Relaxed structures from a DFT study of the reaction O-H* + Hf(NMe2)4 → O-Hf(NMe2)3* + HNMe2 (first ligand exchange) on GaAs(110), with one OH on each top Ga and one H on each top As

They can include metastable forms and reference structures, such as a clean host or a free molecule. Learned potentials proposed many of the starting structures, and made any amorphous part.

A slab (As30Ga30H24O12), relaxed in r2SCAN+rVV10 with the first 42 atoms held:
96
Lattice="11.9803 0 0 0 11.2952 0 0 0 30" pbc="T T F"
H 0.693 4.458 6.005
H 4.683 4.457 6.003
H 8.671 4.458 6
H 0.688 10.106 6.002
H 4.677 10.106 6
H 8.676 10.107 6.001
O 3.862 4.509 6.504
O 7.853 4.507 6.505
O 11.853 4.505 6.507
O 3.858 10.156 6.505
O 7.857 10.155 6.505
O 11.848 10.156 6.504
H 2.028 2.266 6.864
H 6.022 2.264 6.863
H 10.014 2.266 6.864
H 2.027 7.912 6.863
H 6.022 7.912 6.863
H 10.016 7.911 6.863
Ga 0.007 5.607 7.942
Ga 4 5.609 7.94
Ga 7.993 5.608 7.941
Ga 0.006 11.257 7.94
Ga 3.999 11.257 7.94
Ga 7.994 11.256 7.94
As 2.003 1.36 8.065
As 5.997 1.359 8.065
As 9.991 1.36 8.066
As 2.004 7.007 8.065
As 5.997 7.007 8.065
As 9.991 7.006 8.065
Ga 1.995 2.848 10.015
Ga 5.989 2.847 10.014
Ga 9.982 2.848 10.015
As 0 4.254 9.992
As 3.993 4.253 9.988
As 7.986 4.253 9.988
Ga 1.995 8.495 10.015
Ga 5.989 8.495 10.014
Ga 9.983 8.493 10.014
As -0.001 9.901 9.988
As 3.993 9.901 9.988
As 7.987 9.9 9.988
Ga 0 0.001 11.992
Ga 3.992 0.002 11.993
Ga 7.985 0.002 11.991
As 1.996 1.416 11.993
As 5.99 1.415 11.993
As 9.984 1.416 11.992
Ga 3.993 5.648 11.993
Ga 7.986 5.649 11.992
Ga 11.979 5.649 11.995
As 1.997 7.062 11.994
As 5.989 7.065 11.994
As 9.983 7.064 11.993
Ga 1.995 2.846 13.973
Ga 5.988 2.847 13.972
Ga 9.983 2.845 13.972
As -0.001 4.251 13.999
As 3.993 4.253 13.999
As 7.987 4.251 13.995
Ga 1.996 8.492 13.974
Ga 5.989 8.496 13.971
Ga 9.98 8.494 13.971
As 0 9.898 13.995
As 3.992 9.899 13.997
As 7.986 9.902 13.997
As 2.004 1.356 15.922
As 5.996 1.359 15.921
As 9.993 1.359 15.921
As 2.004 7.004 15.922
As 5.997 7.01 15.919
As 9.988 7.005 15.921
Ga 0.003 5.608 16.046
Ga 4 5.609 16.048
Ga 7.989 5.607 16.042
Ga 0.007 11.252 16.043
Ga 4.001 11.252 16.046
Ga 7.993 11.258 16.045
H 2.027 2.26 17.125
H 6.02 2.266 17.122
H 10.019 2.265 17.122
H 2.022 7.912 17.121
H 6.028 7.914 17.121
H 10.011 7.909 17.124
O 3.873 4.512 17.486
O 7.838 4.505 17.476
O 11.845 4.505 17.481
O 3.868 10.15 17.48
O 11.847 10.144 17.473
O 7.852 10.161 17.483
H 4.703 4.447 17.97
H 0.683 4.459 17.985
H 8.655 4.45 17.984
H 0.679 10.108 17.988
H 4.688 10.103 17.981
H 8.678 10.094 17.974

A slab (As30C8Ga30H48HfN4O12), relaxed in r2SCAN+rVV10 with the first 42 atoms held:
133
Lattice="11.9803 0 0 0 11.2952 0 0 0 30" pbc="T T F"
H 0.693 4.458 6.005
H 4.683 4.457 6.003
H 8.671 4.458 6
H 0.688 10.106 6.002
H 4.677 10.106 6
H 8.676 10.107 6.001
O 3.862 4.509 6.504
O 7.853 4.507 6.505
O 11.853 4.505 6.507
O 3.858 10.156 6.505
O 7.857 10.155 6.505
O 11.848 10.156 6.504
H 2.028 2.266 6.864
H 6.022 2.264 6.863
H 10.014 2.266 6.864
H 2.027 7.912 6.863
H 6.022 7.912 6.863
H 10.016 7.911 6.863
Ga 0.007 5.607 7.942
Ga 4 5.609 7.94
Ga 7.993 5.608 7.941
Ga 0.006 11.257 7.94
Ga 3.999 11.257 7.94
Ga 7.994 11.256 7.94
As 2.003 1.36 8.065
As 5.997 1.359 8.065
As 9.991 1.36 8.066
As 2.004 7.007 8.065
As 5.997 7.007 8.065
As 9.991 7.006 8.065
Ga 1.995 2.848 10.015
Ga 5.989 2.847 10.014
Ga 9.982 2.848 10.015
As 0 4.254 9.992
As 3.993 4.253 9.988
As 7.986 4.253 9.988
Ga 1.995 8.495 10.015
Ga 5.989 8.495 10.014
Ga 9.983 8.493 10.014
As -0.001 9.901 9.988
As 3.993 9.901 9.988
As 7.987 9.9 9.988
Ga 7.996 0.012 11.984
As 1.997 1.417 12
As 5.985 1.405 11.97
As 9.989 1.417 12.003
Ga 0.001 5.638 12.011
Ga 3.981 5.653 11.986
Ga 7.994 5.655 11.985
As 1.995 7.074 12.005
As 5.985 7.056 11.966
As 9.988 7.065 11.995
Ga 0.003 11.294 11.997
Ga 3.982 11.29 12.016
Ga 5.979 2.914 13.872
Ga 2.022 2.824 13.997
Ga 9.959 2.821 14.005
As 11.978 4.205 14.01
As 3.98 4.288 14
As 7.993 4.272 13.993
Ga 2.01 8.475 14.014
Ga 5.984 8.45 13.955
Ga 9.979 8.471 13.994
As 0.002 9.867 13.986
As 7.978 9.888 13.97
As 4.009 9.911 14.059
As 5.999 1.509 15.844
As 2.019 6.954 15.946
As 9.957 6.961 15.924
As 2.005 1.31 15.963
As 9.967 1.283 15.976
Ga 11.976 5.57 16.033
Ga 4.163 5.723 16.009
Ga 7.811 5.722 15.981
As 5.995 7.279 16.023
Ga 0.011 11.171 16.033
Ga 7.879 11.288 15.968
Ga 4.104 0.023 16.109
H 6.095 2.469 16.988
H 7.087 9.321 16.994
H 1.922 2.256 17.13
H 1.938 7.899 17.121
H 10.02 7.898 17.105
H 9.991 2.19 17.181
O 11.874 4.385 17.412
H 4.345 9.357 17.43
O 0.046 9.947 17.378
O 7.388 10.154 17.406
O 4.245 4.67 17.492
O 7.552 4.675 17.463
H 8.323 4.156 17.711
H 5.176 4.576 17.741
O 4.488 10.285 17.664
H 4.053 2.456 18.234
H 0.437 4.639 18.164
H 5.957 8.049 18.15
H 11.856 10.331 18.243
H 9.316 9.995 18.581
H 3.463 0.864 18.783
H 6.256 3.195 18.943
C 4.137 1.69 19.018
N 5.499 1.228 19.181
H 8.073 7.901 19.198
N 5.99 8.219 19.167
H 10.007 0.143 19.345
H 7.11 6.41 19.28
H 4.629 6.59 19.339
Hf 6.196 10.592 19.334
H 3.888 8.21 19.36
C 9.402 10.53 19.523
C 6.321 2.339 19.631
C 7.171 7.451 19.614
H 7.371 2.054 19.694
C 4.746 7.622 19.69
H 3.767 2.163 19.942
N 8.103 10.863 20.07
H 9.977 9.905 20.226
H 6.001 2.704 20.62
H 7.236 7.479 20.7
H 4.764 7.641 20.777
H 3.603 0.073 20.886
H 8.906 1.152 21.223
N 5.374 10.275 21.206
C 8.299 0.242 21.346
C 4.112 10.807 21.669
H 7.346 0.53 21.789
H 6.981 9.158 21.971
H 3.43 10.004 21.996
H 8.832 10.894 22.061
C 5.989 9.505 22.262
H 4.243 0.185 22.533
H 5.389 8.627 22.558
H 6.111 10.111 23.175

A slab (As30C8Ga30H48HfN4O12), relaxed in r2SCAN+rVV10 with the first 42 atoms held:
133
Lattice="11.9803 0 0 0 11.2952 0 0 0 30" pbc="T T F"
H 0.693 4.458 6.005
H 4.683 4.457 6.003
H 8.671 4.458 6
H 0.688 10.106 6.002
H 4.677 10.106 6
H 8.676 10.107 6.001
O 3.862 4.509 6.504
O 7.853 4.507 6.505
O 11.853 4.505 6.507
O 3.858 10.156 6.505
O 7.857 10.155 6.505
O 11.848 10.156 6.504
H 2.028 2.266 6.864
H 6.022 2.264 6.863
H 10.014 2.266 6.864
H 2.027 7.912 6.863
H 6.022 7.912 6.863
H 10.016 7.911 6.863
Ga 0.007 5.607 7.942
Ga 4 5.609 7.94
Ga 7.993 5.608 7.941
Ga 0.006 11.257 7.94
Ga 3.999 11.257 7.94
Ga 7.994 11.256 7.94
As 2.003 1.36 8.065
As 5.997 1.359 8.065
As 9.991 1.36 8.066
As 2.004 7.007 8.065
As 5.997 7.007 8.065
As 9.991 7.006 8.065
Ga 1.995 2.848 10.015
Ga 5.989 2.847 10.014
Ga 9.982 2.848 10.015
As 0 4.254 9.992
As 3.993 4.253 9.988
As 7.986 4.253 9.988
Ga 1.995 8.495 10.015
Ga 5.989 8.495 10.014
Ga 9.983 8.493 10.014
As -0.001 9.901 9.988
As 3.993 9.901 9.988
As 7.987 9.9 9.988
Ga 0.003 0.005 11.991
As 2.001 1.416 11.992
As 5.99 1.407 11.975
As 9.98 1.405 11.997
Ga 11.97 5.643 12.007
Ga 3.994 5.662 11.98
Ga 7.997 5.653 11.986
As 1.992 7.062 11.989
As 5.996 7.062 11.977
As 9.982 7.078 11.999
Ga 3.99 11.289 12.003
Ga 7.986 11.284 12.018
Ga 5.99 2.941 13.859
Ga 9.965 2.809 13.991
Ga 2.021 2.867 13.955
As 11.969 4.222 14.012
As 3.989 4.306 13.997
As 8.01 4.277 13.997
Ga 5.986 8.387 14.023
Ga 2.001 8.472 13.981
Ga 9.977 8.492 13.998
As 0.009 9.874 13.979
As 4.015 9.868 14.005
As 7.953 9.881 14.05
As 5.982 1.513 15.82
As 2.004 1.354 15.897
As 2.022 6.98 15.916
As 9.97 6.98 15.915
Ga 4.075 0.044 15.955
As 9.972 1.263 15.958
Ga 0.004 5.604 16.041
Ga 4.134 5.706 16.042
Ga 7.851 5.707 16.006
Ga 0.029 11.194 16.014
As 6.004 7.23 16.115
Ga 7.845 11.282 16.082
H 5.92 2.394 17.031
H 10.091 2.208 17.125
H 2.017 2.273 17.09
H 1.935 7.926 17.088
H 10.024 7.907 17.105
H 7.142 9.369 17.296
O 0.196 10.045 17.423
O 11.859 4.532 17.507
O 3.879 4.606 17.483
O 7.825 4.627 17.484
O 7.292 10.276 17.617
O 4.374 10.442 17.596
H 8.712 4.475 17.829
H 4.713 4.347 17.891
H 0.735 4.425 17.935
H 3.52 10.186 17.967
H 8.021 2.297 18.062
H 5.452 8.329 18.163
H 11.816 10.403 18.239
H 8.543 0.726 18.737
H 3.333 1.132 18.721
C 7.971 1.635 18.937
H 6.492 6.442 18.937
H 6.129 3.381 19.071
H 4.051 6.771 19.179
H 7.569 7.831 19.184
N 5.516 8.324 19.191
N 6.601 1.335 19.292
H 2.078 0.106 19.444
H 3.412 8.424 19.371
Hf 5.826 10.73 19.432
C 6.618 7.384 19.479
C 4.229 7.752 19.635
C 2.986 0.698 19.659
H 8.49 2.171 19.75
C 5.971 2.551 19.777
H 4.904 2.413 19.938
H 2.67 1.534 20.301
N 4.024 11.211 20.301
H 6.654 7.173 20.544
H 6.421 2.875 20.729
H 4.229 7.638 20.72
H 8.146 0.624 21.125
N 6.85 10.252 21.161
H 2.682 10.348 21.692
C 3.624 10.92 21.665
H 5.718 8.576 21.777
C 7.889 11.076 21.757
H 8.805 10.491 21.938
C 6.566 9.181 22.093
H 3.451 0.548 22.237
H 7.43 8.513 22.235
H 4.384 10.344 22.186
H 7.569 0.176 22.734
H 6.321 9.585 23.088

A slab (As30C8Ga30H48HfN4O12), relaxed in r2SCAN+rVV10 with the first 42 atoms held:
133
Lattice="11.9803 0 0 0 11.2952 0 0 0 30" pbc="T T F"
H 0.693 4.458 6.005
H 4.683 4.457 6.003
H 8.671 4.458 6
H 0.688 10.106 6.002
H 4.677 10.106 6
H 8.676 10.107 6.001
O 3.862 4.509 6.504
O 7.853 4.507 6.505
O 11.853 4.505 6.507
O 3.858 10.156 6.505
O 7.857 10.155 6.505
O 11.848 10.156 6.504
H 2.028 2.266 6.864
H 6.022 2.264 6.863
H 10.014 2.266 6.864
H 2.027 7.912 6.863
H 6.022 7.912 6.863
H 10.016 7.911 6.863
Ga 0.007 5.607 7.942
Ga 4 5.609 7.94
Ga 7.993 5.608 7.941
Ga 0.006 11.257 7.94
Ga 3.999 11.257 7.94
Ga 7.994 11.256 7.94
As 2.003 1.36 8.065
As 5.997 1.359 8.065
As 9.991 1.36 8.066
As 2.004 7.007 8.065
As 5.997 7.007 8.065
As 9.991 7.006 8.065
Ga 1.995 2.848 10.015
Ga 5.989 2.847 10.014
Ga 9.982 2.848 10.015
As 0 4.254 9.992
As 3.993 4.253 9.988
As 7.986 4.253 9.988
Ga 1.995 8.495 10.015
Ga 5.989 8.495 10.014
Ga 9.983 8.493 10.014
As -0.001 9.901 9.988
As 3.993 9.901 9.988
As 7.987 9.9 9.988
Ga 11.979 0.003 11.996
As 2 1.417 12
As 5.993 1.398 11.961
As 9.982 1.407 12.002
Ga 11.966 5.638 12.012
Ga 3.986 5.666 11.98
Ga 7.998 5.66 11.979
As 1.986 7.071 11.992
As 5.99 7.061 11.977
As 9.987 7.078 12.004
Ga 3.993 11.291 12.003
Ga 7.995 11.28 12.01
Ga 5.979 2.931 13.836
Ga 9.963 2.789 14.015
Ga 2.011 2.879 13.96
As 11.958 4.225 14.025
As 3.986 4.31 13.999
As 8.007 4.25 13.961
Ga 5.988 8.377 14.027
Ga 2.006 8.523 13.958
Ga 9.995 8.459 14.027
As 4.034 9.891 14.019
As 7.966 9.851 14.016
As 11.976 9.896 14.005
As 5.982 1.52 15.798
As 1.98 1.383 15.914
As 9.98 6.922 15.947
As 2.031 7.042 15.874
Ga 4.046 0.09 15.966
As 9.925 1.253 16.006
Ga 7.856 5.627 15.97
Ga 4.106 5.731 16.035
Ga 7.806 11.254 16.015
Ga 0.067 5.604 16.063
As 6.039 7.19 16.112
Ga 0.012 11.216 16.057
H 6.033 2.461 16.961
H 2.015 2.282 17.123
H 9.987 7.856 17.135
H 1.944 7.976 17.054
H 7.02 9.25 17.108
H 9.95 2.207 17.17
O 7.839 4.375 17.309
O 7.146 10.161 17.448
O 0.216 4.539 17.522
O 3.695 4.707 17.5
O 0.254 10.096 17.48
O 4.269 10.525 17.64
H 4.435 4.175 17.812
H 1.14 4.524 17.806
H 3.393 10.363 18.012
H 5.059 8.048 18.12
H 8.105 4.741 18.158
H 11.742 10.372 18.259
H 8.126 2.379 18.585
H 5.909 3.189 18.757
H 8.936 9.806 19.045
H 8.532 0.737 19.122
N 5.102 8.157 19.138
N 6.483 1.213 19.228
H 7.055 7.366 19.19
H 3.011 8.447 19.185
C 7.88 1.592 19.312
H 4.589 2.124 19.32
H 5.762 6.141 19.293
Hf 5.878 10.534 19.287
C 5.647 2.368 19.45
H 3.518 6.775 19.469
C 6.069 7.149 19.6
H 2.468 10.469 19.587
C 3.767 7.825 19.661
C 8.767 9.547 20.092
H 9.053 8.489 20.222
H 8.135 1.978 20.314
H 2.459 0.661 20.536
H 5.779 2.783 20.462
N 7.39 9.774 20.472
C 2.86 10.93 20.497
N 4.3 10.924 20.559
H 6.133 7.185 20.687
H 3.741 8.019 20.734
H 9.465 10.138 20.708
H 2.407 10.381 21.339
C 4.724 0.298 21.781
H 5.81 0.431 21.805
C 7.195 9.361 21.848
H 4.27 1.295 21.866
H 7.562 8.336 22.014
H 6.139 9.381 22.124
H 7.741 10.008 22.555
H 4.437 11.024 22.679

A slab (As30C8Ga30H48HfN4O12), relaxed in r2SCAN+rVV10 with the first 42 atoms held:
133
Lattice="11.9803 0 0 0 11.2952 0 0 0 30" pbc="T T F"
H 0.693 4.458 6.005
H 4.682 4.457 6.003
H 8.671 4.458 6
H 0.688 10.106 6.002
H 4.677 10.106 6
H 8.676 10.107 6.001
O 3.862 4.509 6.504
O 7.853 4.507 6.505
O 11.853 4.505 6.507
O 3.858 10.156 6.504
O 7.857 10.155 6.505
O 11.848 10.156 6.504
H 2.028 2.266 6.864
H 6.022 2.264 6.863
H 10.014 2.266 6.864
H 2.027 7.912 6.863
H 6.022 7.912 6.863
H 10.016 7.911 6.863
Ga 0.007 5.608 7.942
Ga 4 5.609 7.94
Ga 7.993 5.608 7.94
Ga 0.006 11.257 7.94
Ga 3.999 11.257 7.94
Ga 7.994 11.256 7.94
As 2.003 1.36 8.065
As 5.998 1.359 8.064
As 9.991 1.36 8.066
As 2.004 7.007 8.065
As 5.997 7.007 8.065
As 9.991 7.006 8.065
Ga 1.995 2.848 10.015
Ga 5.989 2.847 10.014
Ga 9.982 2.848 10.015
As 0 4.254 9.992
As 3.993 4.253 9.988
As 7.986 4.253 9.988
Ga 1.995 8.494 10.015
Ga 5.989 8.495 10.014
Ga 9.983 8.494 10.014
As -0.001 9.901 9.988
As 3.993 9.901 9.988
As 7.987 9.9 9.988
Ga 7.993 0.003 11.984
As 1.992 1.4 11.969
As 5.993 1.408 11.995
As 9.988 1.413 11.989
Ga 0 5.67 11.982
Ga 3.998 5.654 11.987
Ga 7.977 5.653 11.996
As 2.001 7.074 12.006
As 5.987 7.077 11.995
As 9.979 7.068 11.998
Ga 3.991 11.293 11.997
Ga 11.978 11.274 12.017
Ga 2.001 2.864 13.904
Ga 9.975 2.876 13.94
Ga 5.993 2.809 13.996
As 4.013 4.237 13.97
As 0.001 4.256 13.961
As 7.969 4.258 14.005
Ga 1.999 8.46 14.027
Ga 5.99 8.53 13.961
Ga 9.982 8.477 13.997
As 0.004 9.885 14.05
As 3.974 9.906 14.018
As 7.999 9.905 13.985
As 1.97 1.431 15.861
As 9.985 1.409 15.884
As 10.01 6.969 15.941
As 5.991 7.055 15.897
Ga 3.915 0.003 16.039
As 5.994 1.301 15.963
Ga 0.047 5.56 16.022
Ga 4.05 5.567 16.023
Ga 7.961 5.637 16.046
As 2.042 6.961 15.974
Ga 8.041 11.243 16.035
Ga 11.978 0.008 16.066
H 1.989 2.406 17
H 6.015 2.229 17.147
H 10.006 2.306 17.092
H 5.996 7.935 17.123
H 10.016 7.883 17.137
H 2.097 7.806 17.255
O 11.927 4.323 17.358
O 4.236 4.41 17.411
O 8.172 10.097 17.439
O 7.621 4.594 17.5
O 3.729 10.245 17.55
O 11.913 10.35 17.593
H 5.147 4.429 17.734
H 9.046 10.155 17.843
H 8.416 4.283 17.943
H 4.603 9.941 17.901
H 0.329 4.637 18.184
H 0.611 10.674 18.233
H 0.31 6.99 18.527
H 2.49 5.871 18.691
H 3.025 1.38 18.821
H 1.376 1.952 19.104
H 6.7 11.058 19.09
H 0.1 8.598 19.203
H 5.119 0.531 19.323
C 0.638 7.66 19.342
N 2.071 7.86 19.304
H 3.855 6.736 19.373
C 2.183 1.326 19.515
C 2.773 6.602 19.463
H 6.951 8.652 19.727
Hf 3.045 9.62 19.739
N 5.145 9.746 19.691
C 5.791 11.051 19.707
N 1.749 11.25 19.71
H 11.751 0.456 20.269
H 0.314 7.191 20.284
H 5.53 7.769 20.308
C 6.012 8.749 20.29
H 2.57 6.138 20.44
H 2.498 1.793 20.462
H 6.084 0.053 20.727
C 0.646 11.214 20.663
H 0.335 10.187 20.867
H 6.271 9.007 21.329
H 0.922 0.378 21.623
N 2.99 9.322 21.765
H 1.667 7.706 21.933
H 4.273 10.975 22.016
C 2.2 8.417 22.564
C 3.703 10.256 22.612
H 1.453 8.951 23.174
H 2.826 7.842 23.264
H 4.417 9.747 23.278
H 3.018 10.831 23.255

A slab (As30Ga30H24O12), relaxed in r2SCAN+rVV10 with the first 42 atoms held:
96
Lattice="11.9803 0 0 0 11.2952 0 0 0 30" pbc="T T F"
H 0.693 4.458 6.005
H 4.682 4.457 6.003
H 8.671 4.458 6
H 0.688 10.106 6.002
H 4.677 10.106 6
H 8.676 10.107 6.001
O 3.862 4.509 6.504
O 7.853 4.507 6.505
O 11.853 4.505 6.507
O 3.858 10.156 6.504
O 7.857 10.155 6.505
O 11.848 10.156 6.504
H 2.028 2.266 6.864
H 6.022 2.264 6.863
H 10.014 2.266 6.864
H 2.027 7.912 6.863
H 6.022 7.912 6.863
H 10.016 7.911 6.863
Ga 0.007 5.608 7.942
Ga 4 5.609 7.94
Ga 7.993 5.608 7.94
Ga 0.006 11.257 7.94
Ga 3.999 11.257 7.94
Ga 7.994 11.256 7.94
As 2.003 1.36 8.065
As 5.998 1.359 8.064
As 9.991 1.36 8.066
As 2.004 7.007 8.065
As 5.997 7.007 8.065
As 9.991 7.006 8.065
Ga 1.995 2.848 10.015
Ga 5.989 2.847 10.014
Ga 9.982 2.848 10.015
As 0 4.254 9.992
As 3.993 4.253 9.988
As 7.986 4.253 9.988
Ga 1.995 8.494 10.015
Ga 5.989 8.495 10.014
Ga 9.983 8.494 10.014
As -0.001 9.901 9.988
As 3.993 9.901 9.988
As 7.987 9.9 9.988
Ga 0 0.002 11.993
Ga 3.994 0.002 11.992
Ga 7.987 0.001 11.993
As 1.997 1.416 11.994
As 5.991 1.416 11.993
As 9.984 1.416 11.991
Ga 3.992 5.647 11.994
Ga -0.001 5.651 11.996
Ga 7.984 5.652 11.991
As 1.996 7.063 11.994
As 5.987 7.064 11.993
As 9.982 7.064 11.993
Ga 1.99 2.844 13.976
Ga 5.985 2.843 13.975
Ga 9.978 2.854 13.964
As 3.99 4.25 14
As 7.981 4.254 13.993
As 11.979 4.255 14
Ga 2.001 8.498 13.969
Ga 5.995 8.494 13.973
Ga 9.988 8.492 13.974
As 0.001 9.901 13.997
As 3.996 9.9 13.996
As 7.99 9.9 13.999
As 1.99 1.353 15.927
As 5.987 1.353 15.925
As 9.978 1.37 15.91
As 2.002 7.012 15.917
As 5.994 7.004 15.922
As 9.986 7.003 15.923
Ga 0.007 5.612 16.049
Ga 3.994 5.609 16.046
Ga 7.989 5.605 16.044
Ga 3.989 11.251 16.047
Ga 7.991 11.259 16.046
Ga 11.967 11.259 16.044
H 1.971 2.259 17.128
H 5.963 2.258 17.128
H 9.96 2.273 17.114
H 2.025 7.915 17.121
H 6.015 7.907 17.125
H 10.003 7.909 17.124
O 0.17 4.528 17.495
O 4.117 4.514 17.487
O 8.121 4.506 17.483
O 3.854 10.148 17.481
O 7.89 10.167 17.491
O 11.783 10.165 17.481
H 8.735 10.099 17.947
H 7.288 4.43 17.959
H 11.322 4.427 17.974
H 3.284 4.455 17.966
H 0.613 10.088 17.995
H 4.677 10.09 17.978

A slab (As30C6Ga30H41HfN3O12), relaxed in r2SCAN+rVV10 with the first 42 atoms held:
123
Lattice="11.9803 0 0 0 11.2952 0 0 0 30" pbc="T T F"
H 0.693 4.458 6.005
H 4.683 4.457 6.003
H 8.671 4.458 6
H 0.688 10.106 6.002
H 4.677 10.106 6
H 8.676 10.107 6.001
O 3.862 4.509 6.504
O 7.853 4.507 6.505
O 11.853 4.505 6.507
O 3.858 10.156 6.505
O 7.857 10.155 6.505
O 11.848 10.156 6.504
H 2.028 2.266 6.864
H 6.022 2.264 6.863
H 10.014 2.266 6.864
H 2.027 7.912 6.863
H 6.022 7.912 6.863
H 10.016 7.911 6.863
Ga 0.007 5.607 7.942
Ga 4 5.609 7.94
Ga 7.993 5.608 7.941
Ga 0.006 11.257 7.94
Ga 3.999 11.257 7.94
Ga 7.994 11.256 7.94
As 2.003 1.36 8.065
As 5.997 1.359 8.065
As 9.991 1.36 8.066
As 2.004 7.007 8.065
As 5.997 7.007 8.065
As 9.991 7.006 8.065
Ga 1.995 2.848 10.015
Ga 5.989 2.847 10.014
Ga 9.982 2.848 10.015
As 0 4.254 9.992
As 3.993 4.253 9.988
As 7.986 4.253 9.988
Ga 1.995 8.495 10.015
Ga 5.989 8.495 10.014
Ga 9.983 8.493 10.014
As -0.001 9.901 9.988
As 3.993 9.901 9.988
As 7.987 9.9 9.988
Ga 3.992 0.02 11.967
Ga 7.99 0.006 11.98
Ga 11.974 0.007 11.999
As 1.995 1.427 12.006
As 5.993 1.425 11.99
As 9.978 1.428 12.008
Ga 7.986 5.644 12
Ga 11.975 5.636 12.003
Ga 4 5.653 11.99
As 1.992 7.055 11.988
As 5.993 7.062 12
As 9.986 7.056 11.991
Ga 5.987 2.901 13.936
As 4.013 9.868 13.923
As 7.98 9.867 13.942
Ga 9.957 2.839 14.012
Ga 2.02 2.864 13.991
As 11.974 4.229 14.015
As 3.997 4.301 14.021
As 7.983 4.291 14.04
Ga 6.003 8.413 14.043
Ga 1.987 8.495 13.956
Ga 9.979 8.465 13.983
As 11.971 9.891 14.002
As 2.015 1.334 15.933
As 6.015 1.4 15.867
As 2.014 6.998 15.901
As 9.947 6.964 15.934
Ga 4.05 11.293 15.883
As 9.961 1.289 15.959
Ga 11.977 5.608 16.043
Ga 4.153 5.735 16.037
Ga 7.939 11.178 15.985
Ga 7.797 5.722 16.069
Ga 0.017 11.222 16.063
As 5.993 7.31 16.195
H 3.744 9.219 16.985
H 5.978 2.277 17.089
H 1.889 7.946 17.078
H 10.015 7.913 17.104
H 2.09 2.207 17.157
H 9.972 2.176 17.18
O 4.234 9.999 17.276
O 7.627 10.028 17.331
O 11.943 4.544 17.514
O 7.567 4.642 17.53
O 3.961 4.676 17.52
O 0.206 10.162 17.529
H 8.373 4.197 17.811
H 0.846 4.419 17.877
H 4.832 4.426 17.851
H 11.343 9.952 17.941
H 4.04 7.492 18.366
Hf 6.112 9.574 18.456
H 8.323 7.749 18.777
H 4.365 1.755 18.897
H 3.548 0.191 19.064
N 5.642 0.103 19.247
H 6.777 1.891 19.189
H 5.926 6.282 19.179
N 4.528 7.866 19.179
C 4.382 0.789 19.43
H 2.947 9.224 19.511
H 7.698 0.421 19.575
C 6.742 0.926 19.722
C 5.161 6.703 19.833
C 8.282 8.033 19.834
H 4.417 5.932 20.053
C 3.515 8.476 20.062
H 9.261 8.465 20.098
N 7.201 8.964 20.078
H 8.169 7.1 20.411
H 4.2 1.015 20.492
H 2.827 7.723 20.459
H 6.641 1.156 20.793
H 5.636 7.039 20.752
H 4.023 8.961 20.899
C 7.093 9.305 21.473
H 6.309 10.049 21.625
H 8.036 9.724 21.859
H 6.862 8.43 22.105

A slab (As30C6Ga30H41HfN3O12), relaxed in r2SCAN+rVV10 with the first 42 atoms held:
123
Lattice="11.9803 0 0 0 11.2952 0 0 0 30" pbc="T T F"
H 0.693 4.458 6.005
H 4.683 4.457 6.003
H 8.671 4.458 6
H 0.688 10.106 6.002
H 4.677 10.106 6
H 8.676 10.107 6.001
O 3.862 4.509 6.504
O 7.853 4.507 6.505
O 11.853 4.505 6.507
O 3.858 10.156 6.505
O 7.857 10.155 6.505
O 11.848 10.156 6.504
H 2.028 2.266 6.864
H 6.022 2.264 6.863
H 10.014 2.266 6.864
H 2.027 7.912 6.863
H 6.022 7.912 6.863
H 10.016 7.911 6.863
Ga 0.007 5.607 7.942
Ga 4 5.609 7.94
Ga 7.993 5.608 7.941
Ga 0.006 11.257 7.94
Ga 3.999 11.257 7.94
Ga 7.994 11.256 7.94
As 2.003 1.36 8.065
As 5.997 1.359 8.065
As 9.991 1.36 8.066
As 2.004 7.007 8.065
As 5.997 7.007 8.065
As 9.991 7.006 8.065
Ga 1.995 2.848 10.015
Ga 5.989 2.847 10.014
Ga 9.982 2.848 10.015
As 0 4.254 9.992
As 3.993 4.253 9.988
As 7.986 4.253 9.988
Ga 1.995 8.495 10.015
Ga 5.989 8.495 10.014
Ga 9.983 8.493 10.014
As -0.001 9.901 9.988
As 3.993 9.901 9.988
As 7.987 9.9 9.988
Ga 3.992 0.022 11.966
Ga 7.99 0.006 11.981
Ga 11.974 0.008 11.998
As 1.995 1.428 12.006
As 5.993 1.426 11.992
As 9.977 1.428 12.008
Ga 7.985 5.642 12.002
Ga 11.975 5.636 12.002
Ga 3.999 5.653 11.989
As 1.992 7.055 11.987
As 5.993 7.062 12
As 9.986 7.055 11.99
Ga 5.987 2.901 13.941
As 4.012 9.87 13.921
As 7.981 9.867 13.941
Ga 9.957 2.839 14.013
Ga 2.019 2.862 13.994
As 11.974 4.229 14.013
As 3.996 4.301 14.02
As 7.983 4.291 14.045
Ga 6.003 8.415 14.043
Ga 1.987 8.496 13.955
Ga 9.981 8.466 13.982
As 11.972 9.892 13.999
As 2.01 1.333 15.934
As 6.011 1.398 15.87
As 2.015 7 15.899
As 9.951 6.968 15.932
Ga 4.045 11.291 15.885
As 9.958 1.287 15.959
Ga 11.978 5.608 16.04
Ga 4.153 5.735 16.033
Ga 7.935 11.176 15.985
Ga 7.804 5.728 16.072
Ga 0.011 11.218 16.061
As 5.994 7.31 16.194
H 3.747 9.208 16.97
H 5.975 2.269 17.096
H 1.89 7.948 17.076
H 10.024 7.917 17.1
H 2.087 2.21 17.155
H 9.972 2.174 17.18
O 4.229 9.99 17.269
O 7.618 10.029 17.332
O 11.946 4.534 17.505
O 3.956 4.68 17.517
O 7.575 4.661 17.541
O 0.188 10.132 17.509
H 8.377 4.203 17.813
H 0.842 4.442 17.893
H 4.825 4.427 17.853
H 11.346 10.034 17.999
H 4.042 7.469 18.354
Hf 6.103 9.561 18.452
H 8.359 7.777 18.774
H 4.338 1.732 18.909
H 3.526 0.163 19.062
H 6.751 1.874 19.222
H 5.932 6.276 19.182
N 4.52 7.846 19.171
N 5.621 0.082 19.256
C 4.356 0.762 19.436
H 2.932 9.201 19.492
H 7.67 0.404 19.614
C 6.711 0.907 19.749
C 5.157 6.689 19.83
C 8.285 8.032 19.836
H 4.419 5.91 20.043
C 3.493 8.446 20.045
H 9.254 8.462 20.141
N 7.194 8.952 20.073
H 8.161 7.084 20.385
H 2.798 7.689 20.422
H 4.169 0.979 20.498
H 6.594 1.132 20.82
H 5.621 7.026 20.754
H 3.986 8.923 20.894
C 7.068 9.279 21.47
H 6.267 10.005 21.622
H 7.999 9.714 21.868
H 6.849 8.394 22.093
